Relaxed surfaces of TaNb7Sn8Mn16 (Pmm2)

Miller indices refer to the conventional cell with roughly a = 9.2 Å, b = 6.1 Å, c = 9.8 Å. A slab's termination, or an adsorbate's site, needn't be the most stable one. Unless it was free, the lattice is the bulk crystal's, which may come from another functional.

A (001) slab (32 Mn, 14 Nb, 16 Sn and 2 Ta atoms, net moment 93 μB), relaxed in r2SCAN with the first 32 atoms held:
64
Lattice="6.0724 0 0 0 9.1678 0 0 0 32.6424" pbc="T T F"
Sn 0 2.292 12.325
Sn 0 6.875 12.325
Nb 3.036 2.293 12.557
Nb 3.036 6.874 12.557
Mn 1.52 0 12.93
Mn 4.553 0 12.93
Mn 1.526 4.584 12.951
Mn 4.546 4.584 12.951
Mn 1.526 2.29 14.806
Mn 4.546 2.29 14.806
Mn 1.526 6.878 14.806
Mn 4.546 6.878 14.806
Nb 3.036 0 15.193
Nb 3.036 4.584 15.202
Sn 0 0 15.43
Sn 0 4.584 15.433
Sn 3.036 2.289 17.21
Sn 3.036 6.879 17.21
Nb 0 2.288 17.443
Nb 0 6.88 17.443
Mn 1.51 0 17.833
Mn 4.563 0 17.833
Mn 1.51 4.584 17.832
Mn 4.563 4.584 17.832
Mn 1.505 2.281 19.693
Mn 4.567 2.281 19.693
Mn 1.505 6.887 19.693
Mn 4.567 6.887 19.693
Ta 0 0 20.063
Nb 0 4.584 20.081
Sn 3.036 0 20.309
Sn 3.036 4.584 20.305
Sn 3.036 2.286 7.356
Sn 3.036 6.882 7.356
Nb 0 2.285 7.774
Nb 0 6.883 7.774
Mn 1.487 4.584 8.049
Mn 4.586 4.584 8.049
Mn 1.49 0 8.058
Mn 4.582 0 8.058
Mn 1.495 2.282 9.943
Mn 4.577 2.282 9.943
Mn 1.495 6.886 9.943
Mn 4.577 6.886 9.943
Ta 0 0 10.292
Nb 0 4.584 10.303
Sn 3.036 0 10.529
Sn 3.036 4.584 10.523
Sn 0 2.29 22.103
Sn 0 6.878 22.103
Nb 3.036 2.294 22.334
Nb 3.036 6.873 22.334
Mn 1.531 0 22.677
Mn 4.541 0 22.677
Mn 1.534 4.584 22.701
Mn 4.539 4.584 22.701
Mn 1.548 2.29 24.585
Mn 4.525 2.29 24.585
Mn 1.548 6.878 24.585
Mn 4.525 6.878 24.585
Nb 3.036 0 24.861
Nb 3.036 4.584 24.876
Sn 0 0 25.278
Sn 0 4.584 25.288

A (001) slab (32 Mn, 14 Nb, 16 Sn and 2 Ta atoms, net moment 93 μB), relaxed in r2SCAN with the first 32 atoms held:
64
Lattice="6.0724 0 0 0 9.1678 0 0 0 32.6435" pbc="T T F"
Sn 3.036 2.289 12.335
Sn 3.036 6.879 12.335
Nb 0 2.288 12.568
Nb 0 6.88 12.568
Mn 1.51 0 12.958
Mn 4.563 0 12.958
Mn 1.51 4.584 12.957
Mn 4.563 4.584 12.957
Mn 1.505 2.281 14.818
Mn 4.567 2.281 14.818
Mn 1.505 6.887 14.818
Mn 4.567 6.887 14.818
Ta 0 0 15.188
Nb 0 4.584 15.206
Sn 3.036 0 15.434
Sn 3.036 4.584 15.43
Sn 0 2.292 17.21
Sn 0 6.875 17.21
Nb 3.036 2.293 17.442
Nb 3.036 6.874 17.442
Mn 1.52 0 17.815
Mn 4.553 0 17.815
Mn 1.526 4.584 17.835
Mn 4.546 4.584 17.835
Mn 1.526 2.29 19.691
Mn 4.546 2.29 19.691
Mn 1.526 6.878 19.691
Mn 4.546 6.878 19.691
Nb 3.036 0 20.077
Nb 3.036 4.584 20.087
Sn 0 0 20.314
Sn 0 4.584 20.317
Sn 0 2.293 7.347
Sn 0 6.875 7.347
Nb 3.036 2.292 7.764
Nb 3.036 6.876 7.764
Mn 1.545 0 8.049
Mn 4.527 0 8.049
Mn 1.546 4.584 8.052
Mn 4.527 4.584 8.052
Mn 1.534 2.292 9.939
Mn 4.539 2.292 9.939
Mn 1.534 6.876 9.939
Mn 4.539 6.876 9.939
Nb 3.036 0 10.305
Nb 3.036 4.584 10.306
Sn 0 0 10.538
Sn 0 4.584 10.539
Sn 3.036 2.289 22.118
Sn 3.036 6.878 22.118
Nb 0 2.293 22.34
Nb 0 6.875 22.34
Mn 1.499 0 22.699
Mn 4.573 0 22.699
Mn 1.499 4.584 22.712
Mn 4.573 4.584 22.712
Mn 1.482 2.277 24.597
Mn 4.59 2.277 24.597
Mn 1.482 6.891 24.597
Mn 4.59 6.891 24.597
Ta 0 0 24.814
Nb 0 4.584 24.889
Sn 3.036 0 25.299
Sn 3.036 4.584 25.287

A (011) slab (32 Mn, 14 Nb, 16 Sn and 2 Ta atoms, net moment 95.9 μB), relaxed in r2SCAN with the first 32 atoms held:
64
Lattice="9.1678 0 0 0 11.4946 0 0 0 23.6167" pbc="T T F"
Ta 0 4.316 9.928
Nb 4.584 4.331 9.937
Nb 0 10.071 9.933
Nb 4.584 10.08 9.938
Mn 0 1.625 10.032
Mn 4.584 1.625 10.031
Mn 0 7.349 10.025
Mn 4.584 7.37 10.03
Sn 2.289 0.289 10.998
Sn 6.879 0.289 10.998
Mn 2.281 3.207 11.01
Mn 6.887 3.207 11.01
Sn 2.292 6.033 10.996
Sn 6.875 6.033 10.996
Mn 2.29 8.946 11.011
Mn 6.878 8.946 11.011
Mn 0 0.012 12.624
Mn 4.584 0.012 12.623
Sn 0 2.921 12.636
Sn 4.584 2.918 12.634
Mn 0 5.743 12.606
Mn 4.584 5.758 12.622
Sn 0 8.669 12.636
Sn 4.584 8.671 12.638
Mn 2.281 1.589 13.61
Mn 6.887 1.589 13.61
Mn 2.29 7.333 13.602
Mn 6.878 7.333 13.602
Nb 2.293 4.626 13.696
Nb 6.874 4.626 13.696
Nb 2.288 10.378 13.7
Nb 6.88 10.378 13.7
Sn 0 0.406 7.436
Sn 4.584 0.408 7.436
Sn 0 6.142 7.429
Sn 4.584 6.144 7.436
Mn 0 3.241 7.49
Mn 4.584 3.243 7.493
Mn 0 8.985 7.487
Mn 4.584 8.985 7.492
Mn 2.283 4.812 8.395
Mn 6.885 4.812 8.395
Mn 2.292 10.56 8.381
Mn 6.876 10.56 8.381
Nb 2.286 2.114 8.55
Nb 6.882 2.114 8.55
Nb 2.292 7.853 8.544
Nb 6.876 7.853 8.544
Ta 0 1.093 15.066
Nb 4.584 1.101 15.092
Nb 0 6.848 15.084
Nb 4.584 6.849 15.09
Mn 0 4.135 15.241
Mn 4.584 4.14 15.255
Mn 0 9.899 15.256
Mn 4.584 9.898 15.255
Mn 2.287 5.717 16.14
Mn 6.881 5.717 16.14
Mn 2.273 11.469 16.139
Mn 6.895 11.469 16.139
Sn 2.278 2.798 16.2
Sn 6.89 2.798 16.2
Sn 2.289 8.555 16.199
Sn 6.879 8.555 16.199

A (012) slab (48 Mn, 21 Nb, 24 Sn and 3 Ta atoms, net moment 138.8 μB), relaxed in r2SCAN with the first 40 atoms held:
96
Lattice="9.1678 0 0 0 15.5803 0 0 0 27.7462" pbc="T T F"
Sn 2.292 2.084 11.711
Sn 6.875 2.084 11.711
Nb 2.288 10.024 11.896
Nb 6.88 10.024 11.896
Nb 0 6.247 12.044
Nb 4.584 6.253 12.051
Sn 0 14.185 12.228
Sn 4.584 14.183 12.225
Mn 2.29 4.828 12.689
Mn 6.878 4.828 12.689
Mn 2.281 12.606 12.707
Mn 6.887 12.606 12.707
Mn 0 1.278 13.134
Mn 0 9.091 13.146
Mn 4.584 9.09 13.145
Mn 4.584 1.286 13.154
Sn 2.289 7.51 13.616
Sn 6.879 7.51 13.616
Nb 2.293 15.443 13.793
Nb 6.874 15.443 13.793
Ta 0 11.664 13.938
Nb 4.584 11.676 13.952
Sn 0 4.029 14.131
Sn 4.584 4.031 14.133
Mn 2.29 2.449 14.6
Mn 6.878 2.449 14.6
Mn 2.281 10.259 14.593
Mn 6.887 10.259 14.593
Mn 0 14.495 15.034
Mn 4.584 14.513 15.046
Mn 0 6.711 15.059
Mn 4.584 6.711 15.058
Sn 2.292 12.931 15.514
Sn 6.875 12.931 15.514
Nb 2.288 5.29 15.7
Nb 6.88 5.29 15.7
Nb 0 1.513 15.848
Nb 4.584 1.52 15.855
Sn 4.584 9.45 16.029
Sn 0 9.452 16.032
Mn 0 0.638 7.597
Mn 4.584 0.634 7.605
Nb 2.284 14.871 8.31
Nb 6.884 14.871 8.31
Sn 0 3.419 8.366
Sn 4.584 3.417 8.373
Mn 2.284 1.886 8.898
Mn 6.884 1.886 8.898
Mn 4.584 6.049 9.389
Mn 0 6.052 9.385
Mn 0 13.87 9.377
Mn 4.584 13.865 9.37
Sn 2.287 12.234 9.761
Sn 6.881 12.234 9.761
Nb 2.292 4.639 10.007
Nb 6.876 4.639 10.007
Ta 0 0.878 10.182
Nb 4.584 0.883 10.188
Sn 0 8.749 10.291
Sn 4.584 8.749 10.291
Mn 2.291 7.206 10.78
Mn 6.877 7.206 10.78
Mn 2.279 15.057 10.811
Mn 6.888 15.057 10.811
Mn 0 3.658 11.205
Mn 4.584 3.672 11.215
Mn 0 11.393 11.208
Mn 4.584 11.392 11.203
Mn 2.29 0.149 16.542
Mn 6.878 0.149 16.542
Mn 2.283 7.866 16.533
Mn 6.885 7.866 16.533
Mn 0 12.063 16.912
Mn 4.584 12.068 16.933
Mn 0 4.338 16.967
Mn 4.584 4.336 16.97
Sn 2.287 2.792 17.456
Sn 6.88 2.792 17.456
Nb 2.294 10.648 17.561
Nb 6.874 10.648 17.561
Ta 0 6.897 17.712
Nb 4.584 6.894 17.739
Sn 0 14.88 17.981
Sn 4.584 14.884 17.989
Mn 2.273 5.489 18.355
Mn 6.895 5.489 18.355
Mn 2.291 13.249 18.373
Mn 6.877 13.249 18.373
Mn 0 9.632 18.849
Mn 4.584 9.637 18.862
Sn 2.278 8.1 19.37
Sn 6.889 8.1 19.37
Nb 0 12.245 19.434
Nb 4.584 12.248 19.444
Mn 2.286 10.898 20.144
Mn 6.881 10.898 20.144

A (100) slab (32 Mn, 14 Nb, 16 Sn and 2 Ta atoms, net moment 92.5 μB), relaxed in r2SCAN with the first 32 atoms held:
64
Lattice="6.0724 0 0 0 9.7597 0 0 0 30.9451" pbc="T T F"
Mn 1.51 0.925 12.034
Mn 4.563 0.925 12.034
Sn 0 3.328 12.034
Nb 3.036 3.565 12.034
Mn 1.52 5.828 12.034
Mn 4.553 5.828 12.034
Sn 3.036 8.209 12.034
Ta 0 8.455 12.034
Nb 0 1.315 14.322
Sn 3.036 1.548 14.323
Mn 1.526 3.952 14.323
Mn 4.546 3.952 14.323
Nb 3.036 6.201 14.327
Sn 0 6.433 14.326
Mn 1.505 8.825 14.315
Mn 4.567 8.825 14.315
Mn 1.51 0.926 16.618
Mn 4.563 0.926 16.618
Sn 0 3.325 16.618
Nb 3.036 3.556 16.618
Mn 1.526 5.807 16.618
Mn 4.546 5.807 16.618
Sn 3.036 8.212 16.618
Nb 0 8.437 16.618
Nb 0 1.315 18.914
Sn 3.036 1.548 18.913
Mn 1.526 3.952 18.912
Mn 4.546 3.952 18.912
Nb 3.036 6.201 18.908
Sn 0 6.433 18.909
Mn 1.505 8.825 18.92
Mn 4.567 8.825 18.92
Sn 0 3.402 7.342
Sn 3.036 8.288 7.345
Mn 1.509 0.968 7.426
Mn 4.563 0.968 7.426
Mn 1.529 5.848 7.415
Mn 4.544 5.848 7.415
Nb 3.036 3.542 7.554
Nb 0 8.426 7.56
Nb 0 1.353 9.729
Mn 1.553 3.928 9.713
Mn 4.519 3.928 9.713
Nb 3.036 6.238 9.72
Mn 1.481 8.803 9.724
Mn 4.592 8.803 9.724
Sn 3.036 1.505 9.779
Sn 0 6.39 9.772
Mn 1.483 0.946 21.23
Mn 4.589 0.946 21.23
Sn 0 3.371 21.171
Nb 3.036 3.528 21.223
Mn 1.544 5.85 21.235
Mn 4.529 5.85 21.235
Sn 3.036 8.249 21.167
Ta 0 8.418 21.214
Nb 0 1.326 23.381
Nb 3.036 6.218 23.393
Mn 1.528 3.912 23.522
Mn 4.545 3.912 23.522
Mn 1.504 8.79 23.499
Mn 4.568 8.79 23.499
Sn 3.036 1.468 23.598
Sn 0 6.369 23.609
